Relaxed structures: R-3m KErTe2(10-14) on P63/mmc BN(0001)

1 cell of KErTe2(10-14) on 8 of BN(0001), with [1-210] along [1-100]; the film is strained by +4.4% and −2.1% in the plane and −0.4% along its normal. The learned potential PET-MAD placed the film on the substrate, for up to three pairs of terminations. DFT then relaxed up to 6 Å on each side of the interface, with the rest of the substrate held and the rest of the film rigid, and the same atoms of each slab alone.

The interface (48 B, 6 Er, 6 K, 48 N and 12 Te atoms), relaxed in r2SCAN+rVV10:
120
Lattice="0 4.3341 0 -10.0092 0 0 0 0 50.4" pbc="T T F"
N -8.742 0.723 6.81
N -6.239 0.723 6.81
N -3.737 0.723 6.81
N -1.235 0.723 6.81
B -9.992 1.445 6.81
B -7.49 1.445 6.81
B -4.988 1.445 6.81
B -2.486 1.445 6.81
N -9.993 2.89 6.81
N -7.49 2.89 6.81
N -4.988 2.89 6.81
N -2.486 2.89 6.81
B -8.741 3.612 6.81
B -6.239 3.612 6.81
B -3.737 3.612 6.81
B -1.234 3.612 6.81
B -8.768 0.713 10.133
B -6.265 0.713 10.133
B -3.763 0.713 10.133
B -1.261 0.713 10.133
N -7.517 1.436 10.133
N -5.014 1.436 10.133
N -2.512 1.436 10.133
N -0.01 1.436 10.133
B -7.516 2.88 10.133
B -5.014 2.88 10.133
B -2.512 2.88 10.133
B -0.01 2.88 10.133
N -8.768 3.603 10.133
N -6.266 3.603 10.133
N -3.763 3.603 10.133
N -1.261 3.603 10.133
N -8.758 0.722 13.502
N -6.256 0.722 13.502
N -3.753 0.722 13.502
N -1.251 0.722 13.502
B -7.507 1.445 13.502
B -5.005 1.445 13.502
B -2.502 1.445 13.502
B 0 1.445 13.502
N -7.507 2.889 13.502
N -5.005 2.889 13.502
N -2.502 2.889 13.502
N 0 2.889 13.502
B -8.758 3.612 13.502
B -6.256 3.612 13.502
B -3.753 3.612 13.502
B -1.251 3.612 13.502
B -8.758 0.722 16.737
B -6.256 0.722 16.737
B -3.753 0.722 16.737
B -1.251 0.722 16.737
N -7.507 1.445 16.737
N -5.005 1.445 16.737
N -2.502 1.445 16.737
N 0 1.445 16.737
B -7.507 2.889 16.737
B -5.005 2.889 16.737
B -2.502 2.889 16.737
B 0 2.889 16.737
N -8.758 3.612 16.737
N -6.256 3.612 16.737
N -3.753 3.612 16.737
N -1.251 3.612 16.737
N -8.75 0.736 20.066
N -6.248 0.735 20.078
N -3.746 0.736 20.069
N -1.243 0.736 20.057
B -10.001 1.458 20.061
B -7.499 1.458 20.071
B -4.997 1.458 20.075
B -2.494 1.458 20.062
N -10.001 2.903 20.058
N -7.499 2.903 20.075
N -4.997 2.902 20.075
N -2.494 2.903 20.063
B -8.751 3.625 20.066
B -6.247 3.625 20.076
B -3.745 3.625 20.069
B -1.243 3.625 20.06
N -10.001 1.464 23.327
B -10.005 2.907 23.343
N -1.245 3.629 23.326
B -8.756 0.741 23.377
B -6.244 0.741 23.421
B -3.745 0.74 23.397
B -1.242 0.739 23.355
N -7.499 1.464 23.427
N -4.997 1.464 23.403
N -2.494 1.463 23.384
B -7.502 2.911 23.394
B -4.994 2.908 23.409
B -2.494 2.908 23.357
N -8.751 3.63 23.371
N -6.249 3.63 23.43
N -3.746 3.63 23.383
K -7.42 2.49 26.864
Te -0.327 0.319 26.96
Te -4.528 0.321 27.221
Er -2.354 2.487 27.406
K -9.604 0.324 30.314
Er -4.669 0.323 30.317
Te -2.471 2.489 30.325
Te -6.81 2.492 30.456
Te -4.575 0.309 33.398
Er -6.782 2.511 33.561
K -1.779 2.512 33.562
Te -8.989 0.382 33.726
Te -6.712 2.476 36.63
Er -8.918 0.344 36.793
K -3.916 0.345 36.793
Te -1.116 2.549 36.957
Te -8.902 0.362 39.923
Te -3.299 0.363 40.068
K -6.125 2.528 40.077
Er -1.069 2.529 40.075
Er -3.407 0.363 43.038
Te -1.189 2.531 43.184
K -8.311 0.362 43.414
Te -5.452 2.529 43.518

The strained slab of R-3m KErTe2(10-14) alone (6 Er, 6 K and 12 Te atoms), relaxed in r2SCAN+rVV10:
24
Lattice="0 4.3341 0 -10.0092 0 0 0 0 30.24" pbc="T T F"
Te -0.337 0.332 6.81
K -7.449 2.498 6.889
Te -4.54 0.331 7.16
Er -2.356 2.498 7.324
K -9.632 0.331 10.232
Er -4.68 0.329 10.251
Te -2.479 2.496 10.253
Te -6.828 2.498 10.4
Te -4.623 0.31 13.343
Er -6.83 2.512 13.506
K -1.828 2.513 13.506
Te -9.037 0.383 13.67
Te -6.76 2.477 16.574
Er -8.967 0.345 16.737
K -3.964 0.346 16.738
Te -1.165 2.55 16.901
Te -8.951 0.363 19.867
Te -3.348 0.364 20.012
K -6.173 2.529 20.021
Er -1.118 2.53 20.019
Er -3.456 0.364 22.982
Te -1.237 2.532 23.128
K -8.359 0.364 23.359
Te -5.501 2.53 23.462
